Relaxed crystal structures

Sr6Sn2NF (Fm-3m), relaxed in r2SCAN+rVV10:
{"group": "Fm-3m", "cell": {"a": 10.383}, "sites": [["Sr", "24e", 0.2422, 0, 0], ["Sn", "8c", 0.25, 0.25, 0.25], ["N", "4a", 0, 0, 0], ["F", "4b", 0.5, 0.5, 0.5]]}

SrCdSn (P63mc), relaxed in r2SCAN+rVV10:
{"group": "P6_3mc", "cell": {"a": 4.951, "c": 8.097}, "sites": [["Sr", "2a", 0, 0, 0], ["Cd", "2b", "1/3", "2/3", 0.296], ["Sn", "2b", "1/3", "2/3", 0.7097]]}

SrHgSn (F-43m), relaxed in r2SCAN+rVV10:
{"group": "F-43m", "cell": {"a": 7.15}, "sites": [["Sr", "4b", 0.5, 0.5, 0.5], ["Hg", "4c", 0.25, 0.25, 0.25], ["Sn", "4a", 0, 0, 0]]}

Sr2AgHgSnBi (P3m1), relaxed in r2SCAN+rVV10:
{"group": "P3m1", "cell": {"a": 4.91, "c": 8.264}, "sites": [["Sr", "1a", 0, 0, 0], ["Sr", "1a", 0, 0, 0.5058], ["Hg", "1b", "1/3", "2/3", 0.2826], ["Sn", "1c", "2/3", "1/3", 0.217], ["Ag", "1c", "2/3", "1/3", 0.8166], ["Bi", "1b", "1/3", "2/3", 0.7282]]}

Sr2AgCdSnBi (P3m1), relaxed in r2SCAN+rVV10:
{"group": "P3m1", "cell": {"a": 4.934, "c": 8.181}, "sites": [["Sr", "1a", 0, 0, 0], ["Sr", "1a", 0, 0, 0.5086], ["Cd", "1b", "1/3", "2/3", 0.2859], ["Sn", "1c", "2/3", "1/3", 0.2161], ["Ag", "1c", "2/3", "1/3", 0.8217], ["Bi", "1b", "1/3", "2/3", 0.7242]]}

Sr2AuCdSnBi (P3m1), relaxed in r2SCAN+rVV10:
{"group": "P3m1", "cell": {"a": 4.943, "c": 8.031}, "sites": [["Sr", "1a", 0, 0, 0], ["Sr", "1a", 0, 0, 0.5114], ["Cd", "1b", "1/3", "2/3", 0.2926], ["Sn", "1c", "2/3", "1/3", 0.2165], ["Au", "1c", "2/3", "1/3", 0.8405], ["Bi", "1b", "1/3", "2/3", 0.7244]]}

LiSr2HgSnBi (P3m1), relaxed in r2SCAN:
{"group": "P3m1", "cell": {"a": 4.87, "c": 8.788}, "sites": [["Sr", "1a", 0, 0, 0], ["Sr", "1a", 0, 0, 0.5069], ["Hg", "1b", "1/3", "2/3", 0.27], ["Sn", "1c", "2/3", "1/3", 0.2386], ["Li", "1c", "2/3", "1/3", 0.7646], ["Bi", "1b", "1/3", "2/3", 0.7486]]}

Sr2AgCdSnBi (P3m1), relaxed in r2SCAN:
{"group": "P3m1", "cell": {"a": 4.951, "c": 8.419}, "sites": [["Sr", "1a", 0, 0, 0], ["Sr", "1a", 0, 0, 0.545], ["Cd", "1b", "1/3", "2/3", 0.3625], ["Bi", "1c", "2/3", "1/3", 0.2399], ["Ag", "1c", "2/3", "1/3", 0.7798], ["Sn", "1b", "1/3", "2/3", 0.7441]]}

NaSr2CdSnBi (P3m1), relaxed in r2SCAN+rVV10:
{"group": "P3m1", "cell": {"a": 5.04, "c": 8.361}, "sites": [["Sr", "1a", 0, 0, 0], ["Sr", "1a", 0, 0, 0.4981], ["Cd", "1b", "1/3", "2/3", 0.2768], ["Sn", "1c", "2/3", "1/3", 0.2157], ["Na", "1c", "2/3", "1/3", 0.787], ["Bi", "1b", "1/3", "2/3", 0.7185]]}

Sr2AgHgSnSb (P3m1), relaxed in r2SCAN+rVV10:
{"group": "P3m1", "cell": {"a": 4.799, "c": 8.702}, "sites": [["Sr", "1a", 0, 0, 0], ["Sr", "1a", 0, 0, 0.5128], ["Hg", "1b", "1/3", "2/3", 0.2732], ["Sn", "1c", "2/3", "1/3", 0.2434], ["Ag", "1c", "2/3", "1/3", 0.7676], ["Sb", "1b", "1/3", "2/3", 0.7499]]}

SrHgSn (P3m1), relaxed in r2SCAN+rVV10:
{"group": "P3m1", "cell": {"a": 4.769, "c": 4.643}, "sites": [["Sr", "1a", 0, 0, 0], ["Hg", "1b", "1/3", "2/3", 0.5467], ["Sn", "1c", "2/3", "1/3", 0.4757]]}

Sr2MgHgSn2 (P3m1), relaxed in r2SCAN+rVV10:
{"group": "P3m1", "cell": {"a": 4.95, "c": 8.189}, "sites": [["Sr", "1a", 0, 0, 0], ["Sr", "1a", 0, 0, 0.4909], ["Hg", "1b", "1/3", "2/3", 0.2885], ["Sn", "1c", "2/3", "1/3", 0.2041], ["Mg", "1c", "2/3", "1/3", 0.7819], ["Sn", "1b", "1/3", "2/3", 0.7159]]}

SrHgSn (P63mc), relaxed in r2SCANh:
{"group": "P6_3mc", "cell": {"a": 4.918, "c": 8.334}, "sites": [["Sr", "2a", 0, 0, 0], ["Hg", "2b", "1/3", "2/3", 0.2943], ["Sn", "2b", "1/3", "2/3", 0.7164]]}
